Relaxed surfaces of Hf5S8 (R-3m)

Miller indices refer to the conventional cell with roughly a = 7.2 Å, c = 17.7 Å. A slab's termination, or an adsorbate's site, needn't be the most stable one. Unless it was free, the lattice is the bulk crystal's, which may come from another functional.

A (01-12) slab (10 Hf and 16 S atoms), relaxed in RPBE with the first 13 atoms held:
26
Lattice="7.2511 0 0 0 7.3616 0 0 0 22.8106" pbc="T T F"
S 3.626 0.002 10.073
S 0 0.092 10.11
S 3.626 3.698 10.108
S 0 3.788 10.145
Hf 1.813 5.576 10.109
Hf 5.438 5.576 10.109
Hf 0 0.11 12.692
S 1.831 1.93 12.665
S 5.421 1.93 12.665
Hf 0 3.79 12.692
Hf 3.626 3.79 12.692
S 1.831 5.651 12.718
S 5.421 5.651 12.718
S 1.892 1.738 7.094
S 5.359 1.738 7.094
S 1.801 5.501 7.387
S 5.45 5.501 7.387
Hf 3.626 3.698 7.703
Hf 3.626 7.336 7.682
Hf 0 7.357 7.711
Hf 1.854 1.959 15.147
Hf 5.397 1.959 15.147
S 3.626 3.826 15.213
S 0 0.196 15.275
S 0 3.679 15.378
S 3.626 0.592 16.185

A (01-12) slab (10 Hf and 16 S atoms), relaxed in RPBE with the first 13 atoms held:
26
Lattice="7.2511 0 0 0 7.3616 0 0 0 22.8106" pbc="T T F"
S 1.892 1.738 5.844
S 5.359 1.738 5.844
S 1.801 5.501 6.137
S 5.45 5.501 6.137
Hf 3.626 7.336 6.432
Hf 3.626 3.698 6.453
Hf 0 7.357 6.461
S 3.626 0.002 8.823
S 0 0.092 8.86
S 3.626 3.698 8.858
S 0 3.788 8.895
Hf 1.813 5.576 8.859
Hf 5.438 5.576 8.859
Hf 3.626 3.955 11.34
S 1.812 1.995 11.396
S 5.439 1.995 11.396
Hf 0 3.975 11.408
Hf 0 7.353 11.364
S 1.88 5.742 11.48
S 5.371 5.742 11.48
Hf 1.852 2.029 13.851
Hf 5.399 2.029 13.851
S 3.626 3.884 13.899
S 0 0.262 13.975
S 0 3.745 14.125
S 3.626 0.646 14.863

A (01-12) slab (10 Hf and 16 S atoms), relaxed in RPBE with the first 13 atoms held:
26
Lattice="7.2511 0 0 0 7.3616 0 0 0 22.8106" pbc="T T F"
S 3.626 0.592 5.376
S 0 3.679 6.183
S 0 0.196 6.286
S 3.626 3.826 6.347
Hf 1.854 1.959 6.414
Hf 5.397 1.959 6.414
S 1.831 5.651 8.843
S 5.421 5.651 8.843
Hf 0 0.11 8.869
S 1.831 1.93 8.895
S 5.421 1.93 8.895
Hf 0 3.79 8.869
Hf 3.626 3.79 8.869
S 0 0.085 11.384
S 3.626 3.619 11.402
S 0 3.693 11.404
S 3.626 7.314 11.36
Hf 1.774 5.499 11.462
Hf 5.477 5.499 11.462
Hf 3.626 3.649 13.805
Hf 0 7.32 13.785
Hf 3.626 7.314 13.76
S 1.817 5.478 14.151
S 5.434 5.478 14.151
S 1.89 1.701 14.385
S 5.361 1.701 14.385

A (01-12) slab with H added as an adsorbate (1 H, 10 Hf and 16 S atoms), relaxed in RPBE with the first 13 atoms held:
27
Lattice="7.2511 0 0 0 7.3616 0 0 0 22.8106" pbc="T T F"
S 3.626 0.592 5.376
S 0 3.679 6.183
S 0 0.196 6.286
S 3.626 3.826 6.347
Hf 1.854 1.959 6.414
Hf 5.397 1.959 6.414
S 1.831 5.651 8.843
S 5.421 5.651 8.843
Hf 0 0.11 8.869
S 1.831 1.93 8.895
S 5.421 1.93 8.895
Hf 0 3.79 8.869
Hf 3.626 3.79 8.869
S 0 0.093 11.381
S 3.625 3.638 11.432
S 0 3.696 11.406
Hf 1.772 5.5 11.438
Hf 5.479 5.5 11.438
S 3.626 7.324 11.396
Hf 0 7.333 13.775
Hf 3.626 7.336 13.8
Hf 3.625 3.615 14.076
S 1.808 5.503 14.129
S 5.443 5.503 14.128
S 1.856 1.685 14.374
S 5.395 1.685 14.373
H 3.626 3.788 15.918

A (01-12) slab with H added as an adsorbate (1 H, 10 Hf and 16 S atoms), relaxed in RPBE with the first 13 atoms held:
27
Lattice="7.2511 0 0 0 7.3616 0 0 0 22.8106" pbc="T T F"
S 1.892 1.738 5.844
S 5.359 1.738 5.844
S 1.801 5.501 6.137
S 5.45 5.501 6.137
Hf 3.626 7.336 6.432
Hf 3.626 3.698 6.453
Hf 0 7.357 6.461
S 3.626 0.002 8.823
S 0 0.092 8.86
S 3.626 3.698 8.858
S 0 3.788 8.895
Hf 1.813 5.576 8.859
Hf 5.438 5.576 8.859
Hf 7.209 0.028 11.387
S 1.813 1.951 11.405
Hf 3.661 3.883 11.37
S 5.433 1.98 11.482
Hf 7.183 3.857 11.482
S 1.832 5.682 11.458
S 5.366 5.712 11.479
Hf 1.818 1.98 13.879
S 3.609 3.81 13.922
S 7.227 0.21 13.956
S 0.065 3.779 14.017
Hf 5.335 1.941 14.267
S 3.49 0.467 14.837
H 5.854 2.299 15.998
